Relaxed structures: Mg4Pd5Sn6

In Mg4Pd5Sn6, one Mg atom in 12 (site 3 of 4) was replaced by Al, Ag or Pb. All runs used one cell of 45 atoms, in which the atoms and the lattice relaxed.

Mg4Pd5Sn6 (Cm), relaxed in r2SCAN:
{"group": "Cm", "cell": {"a": 7.738, "b": 4.474, "c": 18.509, "beta": 98.06}, "sites": [["Mg", "2a", 0.1012, 0.5, 0.8047], ["Mg", "2a", 0.202, 0, 0.6058], ["Mg", "2a", 0.303, 0.5, 0.4079], ["Mg", "2a", 0.4993, 0.5, 0.9994], ["Pd", "2a", 0.0521, 0.5, 0.6556], ["Pd", "2a", 0.1529, 0, 0.4572], ["Pd", "2a", 0.2513, 0.5, 0.2523], ["Pd", "2a", 0.3507, 0, 0.0534], ["Pd", "2a", 0.4507, 0.5, 0.8529], ["Sn", "2a", 0.0025, 0.5, 0.5068], ["Sn", "2a", 0.1037, 0, 0.3104], ["Sn", "2a", 0.1985, 0.5, 0.0967], ["Sn", "2a", 0.3006, 0, 0.9035], ["Sn", "2a", 0.4013, 0.5, 0.704], ["Sn", "2a", 0.4014, 0, 0.2031]]}

Mg4Pd5Sn6 (Cm), relaxed in PBEsol:
{"group": "Cm", "cell": {"a": 7.705, "b": 4.455, "c": 18.428, "beta": 98.07}, "sites": [["Mg", "2a", 0.1011, 0.5, 0.8046], ["Mg", "2a", 0.202, 0, 0.6059], ["Mg", "2a", 0.3029, 0.5, 0.4075], ["Mg", "2a", 0.4994, 0.5, 0.9997], ["Pd", "2a", 0.0521, 0.5, 0.6556], ["Pd", "2a", 0.1529, 0, 0.4573], ["Pd", "2a", 0.2512, 0.5, 0.2522], ["Pd", "2a", 0.3508, 0, 0.0534], ["Pd", "2a", 0.4506, 0.5, 0.8529], ["Sn", "2a", 0.0025, 0.5, 0.5067], ["Sn", "2a", 0.1036, 0, 0.3102], ["Sn", "2a", 0.1987, 0.5, 0.097], ["Sn", "2a", 0.3007, 0, 0.9035], ["Sn", "2a", 0.4014, 0, 0.2031], ["Sn", "2a", 0.4014, 0.5, 0.704]]}

Mg4Pd5Sn6 (Cm), relaxed in HSE06:
{"group": "Cm", "cell": {"a": 7.741, "b": 4.477, "c": 18.492, "beta": 98.04}, "sites": [["Mg", "2a", 0.0007, 0, 0.0004], ["Mg", "2a", 0.1968, 0, 0.5921], ["Mg", "2a", 0.298, 0.5, 0.3944], ["Mg", "2a", 0.3986, 0, 0.195], ["Pd", "2a", 0.0493, 0, 0.147], ["Pd", "2a", 0.1493, 0.5, 0.9461], ["Pd", "2a", 0.2487, 0, 0.7479], ["Pd", "2a", 0.3472, 0.5, 0.5433], ["Pd", "2a", 0.4478, 0, 0.3442], ["Sn", "2a", 0.0985, 0.5, 0.7967], ["Sn", "2a", 0.0988, 0, 0.2963], ["Sn", "2a", 0.1993, 0.5, 0.096], ["Sn", "2a", 0.3016, 0, 0.9031], ["Sn", "2a", 0.3966, 0.5, 0.6905], ["Sn", "2a", 0.4975, 0, 0.4933]]}

Al substituting for Mg (site 3 of 4) in Mg4Pd5Sn6 (Cm), 1 in 12, relaxed in r2SCAN:
45
Lattice="-6.6967 -3.8663 -0.005 6.6983 -3.869 0.0025 2.2424 1.2947 18.2898" pbc="T T T"
Pd 0.007 -5.153 0.957
Pd -2.231 -1.292 0.961
Pd 2.231 -1.287 0.964
Sn -4.462 -2.577 1.759
Sn 0.002 -2.577 1.761
Sn 4.47 -2.577 1.772
Sn -0.002 -5.159 3.705
Sn -2.233 -1.29 3.707
Sn 2.231 -1.29 3.71
Pd -4.467 -2.578 4.609
Pd -0.001 -2.58 4.612
Pd 4.463 -2.581 4.615
Sn -2.232 -3.868 5.679
Sn 2.235 -3.867 5.679
Sn -0.001 0 5.681
Mg 2.231 -6.446 7.469
Mg 0 -2.581 7.469
Mg 4.466 -2.579 7.471
Pd -2.228 -3.869 8.368
Pd 2.227 -3.872 8.371
Pd 6.698 -3.865 8.373
Sn 0.002 -5.157 9.307
Sn 4.468 -5.156 9.271
Sn 2.236 -1.289 9.271
Mg -2.212 -3.87 11.077
Mg 2.228 -3.871 11.08
Mg 6.706 -3.851 11.082
Pd -2.223 -1.284 11.994
Pd 2.242 -1.285 11.997
Pd 0.009 -5.153 12.111
Sn -4.445 -2.577 12.863
Sn 0.011 -2.562 12.865
Sn 4.463 -2.581 12.868
Al 0.014 -5.149 14.732
Mg -2.219 -1.282 14.726
Mg 2.245 -1.281 14.728
Pd 2.15 -6.382 15.563
Pd 0.015 -2.684 15.563
Pd 4.577 -2.515 15.564
Sn -2.26 -3.834 16.505
Sn 2.292 -3.834 16.506
Sn 0.015 -0.041 16.507
Mg 2.232 -6.432 18.264
Mg 0.012 -2.587 18.264
Mg 4.493 -2.563 18.266

Al substituting for Mg (site 3 of 4) in Mg4Pd5Sn6 (Cm), 1 in 12, relaxed in PBEsol:
45
Lattice="-6.6695 -3.8506 -0.0059 6.6709 -3.853 0.003 2.2353 1.2906 18.2138" pbc="T T T"
Pd 0.007 -5.133 0.955
Pd -2.223 -1.287 0.959
Pd 2.22 -1.283 0.962
Sn -4.445 -2.567 1.756
Sn 0.001 -2.567 1.759
Sn 4.451 -2.566 1.771
Sn 0 -5.136 3.691
Sn -2.223 -1.285 3.694
Sn 2.223 -1.284 3.697
Pd -4.447 -2.567 4.587
Pd 0 -2.568 4.59
Pd 4.447 -2.569 4.592
Sn -2.222 -3.852 5.652
Sn 2.227 -3.851 5.653
Sn 6.671 -3.852 5.657
Mg 2.223 -6.419 7.43
Mg 0.001 -2.57 7.43
Mg 4.449 -2.568 7.432
Pd -2.217 -3.853 8.334
Pd 2.218 -3.855 8.336
Pd 6.672 -3.848 8.34
Sn 4.451 -5.134 9.231
Sn 2.227 -1.283 9.231
Sn 0.003 -5.135 9.268
Mg -2.201 -3.853 11.034
Mg 2.22 -3.855 11.037
Mg 6.68 -3.834 11.04
Pd -2.213 -1.278 11.942
Pd 2.234 -1.279 11.945
Pd 0.01 -5.131 12.06
Sn -4.424 -2.567 12.808
Sn 4.445 -2.57 12.814
Sn 0.012 -2.549 12.811
Al 0.016 -5.127 14.666
Mg -2.208 -1.276 14.661
Mg 2.238 -1.275 14.664
Pd 2.141 -6.354 15.497
Pd 0.016 -2.674 15.497
Pd 4.561 -2.503 15.499
Sn -2.254 -3.815 16.437
Sn 2.289 -3.815 16.439
Sn 0.016 -0.045 16.44
Mg 2.222 -6.404 18.192
Mg 0.014 -2.578 18.192
Mg 4.477 -2.551 18.194

Al substituting for Mg (site 3 of 4) in Mg4Pd5Sn6 (Cm), 1 in 12, relaxed in HSE06:
45
Lattice="-6.7008 -3.8687 -0.0022 6.7015 -3.8699 0.0011 2.2381 1.2922 18.2647" pbc="T T T"
Pd 0.008 -5.155 0.964
Pd -2.231 -1.291 0.969
Pd 2.234 -1.287 0.97
Sn -4.463 -2.577 1.763
Sn 0.004 -2.577 1.764
Sn 4.475 -2.576 1.778
Sn -0.006 -5.163 3.703
Sn -2.238 -1.293 3.707
Sn 2.229 -1.293 3.708
Pd 2.228 -6.452 4.602
Pd -0.005 -2.583 4.602
Pd 4.463 -2.583 4.606
Sn -2.237 -3.871 5.657
Sn 2.234 -3.869 5.656
Sn -0.003 -0.002 5.658
Mg 2.227 -6.45 7.463
Mg -0.004 -2.585 7.463
Mg 4.464 -2.582 7.463
Pd -2.234 -3.873 8.349
Pd 2.223 -3.876 8.351
Pd 6.698 -3.868 8.351
Sn -0.002 -5.161 9.298
Sn 4.468 -5.158 9.259
Sn 2.235 -1.291 9.259
Mg -2.219 -3.873 11.059
Mg 2.226 -3.874 11.061
Mg 6.705 -3.856 11.061
Pd -2.228 -1.287 11.983
Pd 2.239 -1.287 11.984
Pd 0.004 -5.157 12.099
Sn -4.453 -2.579 12.843
Sn 0.008 -2.567 12.844
Sn 4.464 -2.582 12.845
Al 0.008 -5.155 14.722
Mg -2.225 -1.286 14.713
Mg 2.241 -1.284 14.714
Pd 2.145 -6.387 15.544
Pd 0.01 -2.688 15.544
Pd 4.575 -2.518 15.543
Sn -2.266 -3.837 16.489
Sn 2.291 -3.837 16.488
Sn 0.011 -0.044 16.49
Mg 2.226 -6.437 18.243
Mg 0.007 -2.593 18.243
Mg 4.492 -2.566 18.243

Ag substituting for Mg (site 3 of 4) in Mg4Pd5Sn6 (Cm), 1 in 12, relaxed in r2SCAN:
45
Lattice="-6.6969 -3.8665 -0.0085 6.7036 -3.8781 0.0043 2.2497 1.2989 18.3202" pbc="T T T"
Pd 0 -5.166 0.965
Pd 4.475 -5.158 0.972
Pd 2.244 -1.294 0.972
Sn 2.241 -6.452 1.761
Sn 0.006 -2.581 1.761
Sn 4.472 -2.584 1.773
Sn 0.006 -5.162 3.712
Sn 4.473 -5.163 3.717
Sn 2.239 -1.293 3.717
Pd -4.463 -2.578 4.608
Pd 0.003 -2.58 4.612
Pd 4.47 -2.585 4.626
Sn -2.228 -3.867 5.679
Sn 2.24 -3.872 5.684
Sn 0.004 0 5.683
Mg -4.459 -2.574 7.463
Mg 0.008 -2.579 7.468
Mg 4.473 -2.583 7.477
Pd -2.227 -3.867 8.37
Pd 2.24 -3.872 8.375
Pd 0.004 0.001 8.374
Sn 0.01 -5.16 9.288
Sn -2.228 -1.286 9.288
Sn 2.239 -1.291 9.292
Mg -2.228 -3.861 11.091
Mg 2.254 -3.864 11.095
Mg 0.009 -0.002 11.095
Pd 0.012 -5.158 11.977
Pd -2.222 -1.286 12.021
Pd 2.242 -1.285 12.025
Sn 2.237 -6.44 12.91
Sn 0.015 -2.592 12.91
Sn 4.491 -2.573 12.912
Ag 0.029 -5.149 14.742
Mg -2.213 -1.277 14.737
Mg 2.254 -1.282 14.741
Pd -4.411 -2.588 15.631
Pd 4.456 -2.593 15.634
Pd 0.02 -2.53 15.636
Sn -2.197 -3.868 16.531
Sn 2.244 -3.87 16.534
Sn 6.722 -3.851 16.54
Mg -4.437 -2.57 18.307
Mg 0.023 -2.561 18.311
Mg 4.484 -2.576 18.314

Ag substituting for Mg (site 3 of 4) in Mg4Pd5Sn6 (Cm), 1 in 12, relaxed in PBEsol:
45
Lattice="-6.664 -3.8475 -0.0078 6.6724 -3.8619 0.0039 2.2374 1.2917 18.2338" pbc="T T T"
Pd 0.001 -5.143 0.956
Pd 4.456 -5.132 0.962
Pd 2.237 -1.289 0.962
Sn 2.233 -6.424 1.758
Sn 0.007 -2.569 1.758
Sn 4.452 -2.573 1.767
Sn 0.007 -5.139 3.692
Sn 4.453 -5.141 3.696
Sn 2.228 -1.287 3.696
Pd -4.441 -2.565 4.582
Pd 0.003 -2.568 4.586
Pd 4.449 -2.574 4.601
Sn -2.217 -3.849 5.65
Sn 2.229 -3.856 5.655
Sn 0.004 -0.001 5.654
Mg -4.438 -2.562 7.422
Mg 0.008 -2.567 7.426
Mg 4.452 -2.572 7.436
Pd 2.23 -3.855 8.337
Pd -2.216 -3.849 8.332
Pd 0.004 0 8.336
Sn 0.009 -5.137 9.244
Sn -2.218 -1.28 9.246
Sn 2.227 -1.286 9.25
Mg -2.221 -3.842 11.044
Mg 2.246 -3.846 11.048
Mg 0.008 -0.007 11.048
Pd 0.012 -5.136 11.924
Pd -2.213 -1.28 11.97
Pd 2.23 -1.281 11.974
Sn 2.215 -6.406 12.86
Sn 0.013 -2.593 12.86
Sn 4.478 -2.557 12.862
Ag 0.028 -5.127 14.679
Mg -2.203 -1.272 14.668
Mg 2.243 -1.277 14.672
Pd -4.384 -2.58 15.559
Pd 4.427 -2.587 15.562
Pd 0.019 -2.512 15.562
Sn -2.172 -3.86 16.443
Sn 2.216 -3.864 16.446
Sn 6.689 -3.818 16.451
Mg -4.409 -2.56 18.222
Mg 4.458 -2.569 18.228
Mg 0.024 -2.543 18.226

Ag substituting for Mg (site 3 of 4) in Mg4Pd5Sn6 (Cm), 1 in 12, relaxed in HSE06:
45
Lattice="-6.6981 -3.8671 -0.0091 6.7059 -3.8807 0.0046 2.2514 1.2998 18.3096" pbc="T T T"
Mg -6.68 -3.873 -0.009
Mg -2.227 -3.853 -0.005
Pd -0.002 -5.169 0.972
Pd 4.477 -5.157 0.979
Pd 2.248 -1.297 0.979
Sn 2.243 -6.456 1.766
Sn 0.007 -2.582 1.766
Sn 4.473 -2.586 1.775
Sn 0.007 -5.164 3.71
Sn 4.476 -5.165 3.715
Sn 2.241 -1.293 3.715
Pd -4.463 -2.577 4.599
Pd 0.005 -2.581 4.604
Pd 4.472 -2.586 4.622
Sn -2.228 -3.867 5.658
Sn 2.241 -3.875 5.664
Sn 0.006 -0.001 5.663
Mg -4.46 -2.575 7.458
Mg 0.009 -2.579 7.463
Mg 4.475 -2.585 7.474
Pd -2.228 -3.868 8.353
Pd 2.243 -3.873 8.358
Pd 0.004 0 8.357
Sn 0.01 -5.162 9.276
Sn -2.228 -1.286 9.284
Sn 2.24 -1.291 9.288
Mg -2.232 -3.86 11.08
Mg 2.26 -3.863 11.085
Mg 0.009 -0.007 11.084
Pd 0.014 -5.16 11.958
Pd -2.221 -1.286 12.018
Pd 2.243 -1.285 12.023
Sn 2.228 -6.435 12.907
Sn 0.017 -2.605 12.907
Sn 4.504 -2.568 12.909
Ag 0.03 -5.151 14.75
Mg 4.494 -5.157 14.735
Mg 2.256 -1.282 14.735
Pd -4.385 -2.603 15.629
Pd 4.433 -2.609 15.634
Pd 0.021 -2.5 15.634
Sn -2.172 -3.883 16.523
Sn 2.221 -3.886 16.526
Sn 6.725 -3.825 16.533
Mg 4.48 -2.581 18.307

Pb substituting for Mg (site 3 of 4) in Mg4Pd5Sn6 (Cm), 1 in 12, relaxed in r2SCAN:
45
Lattice="-6.7388 -3.8906 -0.0026 6.7362 -3.8862 0.0013 2.2516 1.3 18.3414" pbc="T T T"
Mg -2.247 -3.917 0.032
Mg 2.269 -3.873 0.034
Mg 6.712 -3.872 0.035
Pd -0.002 -5.185 1.014
Pd 4.49 -5.182 1.016
Pd 2.246 -1.296 1.016
Sn -4.491 -2.593 1.783
Sn 0.001 -2.591 1.785
Sn 4.494 -2.589 1.809
Sn -0.007 -5.187 3.751
Sn -2.249 -1.302 3.751
Sn 2.24 -1.295 3.752
Pd -4.496 -2.595 4.629
Pd -0.003 -2.594 4.63
Pd 4.486 -2.594 4.639
Sn -2.249 -3.891 5.685
Sn 2.245 -3.887 5.684
Sn 6.733 -3.887 5.688
Mg -4.496 -2.595 7.481
Mg -0.004 -2.594 7.482
Mg 4.486 -2.593 7.486
Pd -2.25 -3.889 8.367
Pd 2.241 -3.89 8.368
Pd -0.001 -0.003 8.368
Sn -0.003 -5.185 9.254
Sn 4.49 -5.181 9.265
Sn 2.248 -1.296 9.265
Mg -2.223 -3.895 11.065
Mg 2.231 -3.895 11.067
Mg 6.743 -3.862 11.068
Pd 0.005 -5.181 11.969
Pd -2.238 -1.292 11.997
Pd 2.254 -1.291 11.998
Sn -4.435 -2.615 12.843
Sn 4.45 -2.614 12.846
Sn 0.01 -2.531 12.844
Pb 0.005 -5.181 14.75
Mg -2.238 -1.294 14.747
Mg 2.252 -1.29 14.748
Pd -4.469 -2.597 15.655
Pd 0.008 -2.57 15.656
Pd 4.484 -2.595 15.657
Sn -2.296 -3.849 16.632
Sn 2.315 -3.847 16.634
Sn 0.01 -0.063 16.634

Pb substituting for Mg (site 3 of 4) in Mg4Pd5Sn6 (Cm), 1 in 12, relaxed in PBEsol:
45
Lattice="-6.7098 -3.8739 -0.0039 6.7073 -3.8696 0.002 2.2445 1.2959 18.2629" pbc="T T T"
Mg -2.239 -3.899 0.034
Mg 2.257 -3.858 0.036
Mg 6.684 -3.857 0.038
Pd -0.004 -5.164 1.011
Pd 4.469 -5.16 1.013
Pd 2.236 -1.292 1.013
Sn -4.473 -2.583 1.78
Sn -0.001 -2.581 1.781
Sn 4.474 -2.579 1.808
Sn -0.004 -5.164 3.736
Sn -2.237 -1.296 3.736
Sn 2.232 -1.288 3.738
Pd -4.474 -2.582 4.605
Pd -0.001 -2.582 4.607
Pd 4.469 -2.581 4.615
Sn -2.237 -3.874 5.658
Sn 2.237 -3.87 5.657
Sn 6.706 -3.869 5.662
Mg -4.474 -2.583 7.44
Mg -0.002 -2.582 7.442
Mg 4.469 -2.581 7.447
Pd -2.239 -3.871 8.332
Pd 2.233 -3.872 8.334
Pd 0 -0.002 8.334
Sn 0 -5.162 9.212
Sn 4.473 -5.158 9.225
Sn 2.24 -1.29 9.225
Mg -2.213 -3.876 11.021
Mg 2.226 -3.876 11.024
Mg 6.716 -3.847 11.025
Pd 0.007 -5.158 11.916
Pd -2.226 -1.285 11.944
Pd 2.246 -1.284 11.946
Sn -4.417 -2.601 12.791
Sn 4.437 -2.6 12.796
Sn 0.011 -2.524 12.793
Pb 0.006 -5.158 14.684
Mg -2.227 -1.287 14.681
Mg 2.244 -1.283 14.683
Pd -4.45 -2.585 15.585
Pd 0.009 -2.56 15.587
Pd 4.467 -2.582 15.589
Sn -2.282 -3.834 16.558
Sn 2.303 -3.832 16.56
Sn 0.011 -0.058 16.56

Pb substituting for Mg (site 3 of 4) in Mg4Pd5Sn6 (Cm), 1 in 12, relaxed in HSE06:
45
Lattice="-6.7426 -3.8929 -0.0013 6.7389 -3.8865 0.0007 2.2502 1.2992 18.3127" pbc="T T T"
Mg -2.249 -3.921 0.037
Mg 2.272 -3.873 0.039
Mg 6.713 -3.872 0.038
Pd -0.005 -5.187 1.02
Pd 4.491 -5.181 1.023
Pd 2.249 -1.297 1.023
Sn -4.492 -2.594 1.784
Sn 0.001 -2.591 1.784
Sn 4.498 -2.588 1.817
Sn -0.01 -5.191 3.748
Sn -2.252 -1.303 3.749
Sn 2.239 -1.296 3.75
Pd 2.239 -6.484 4.618
Pd -0.005 -2.596 4.618
Pd 4.486 -2.595 4.631
Sn -2.252 -3.894 5.66
Sn 2.246 -3.888 5.657
Sn 6.735 -3.888 5.662
Mg -4.5 -2.598 7.473
Mg -0.006 -2.596 7.473
Mg 4.487 -2.594 7.478
Pd -2.254 -3.891 8.345
Pd 2.239 -3.892 8.345
Pd -0.003 -0.005 8.346
Sn -0.004 -5.187 9.24
Sn 4.491 -5.181 9.252
Sn 2.249 -1.298 9.252
Mg -2.228 -3.896 11.043
Mg 2.231 -3.897 11.044
Mg 6.744 -3.866 11.044
Pd 0.002 -5.184 11.952
Pd -2.24 -1.294 11.985
Pd 2.253 -1.291 11.986
Sn -4.446 -2.612 12.819
Sn 4.458 -2.611 12.821
Sn 0.009 -2.543 12.82
Pb 0.001 -5.185 14.737
Mg -2.241 -1.297 14.73
Mg 2.25 -1.29 14.731
Pd -4.474 -2.6 15.633
Pd 0.006 -2.573 15.633
Pd 4.483 -2.597 15.633
Sn -2.299 -3.852 16.612
Sn 2.314 -3.849 16.613
Sn 0.008 -0.063 16.613
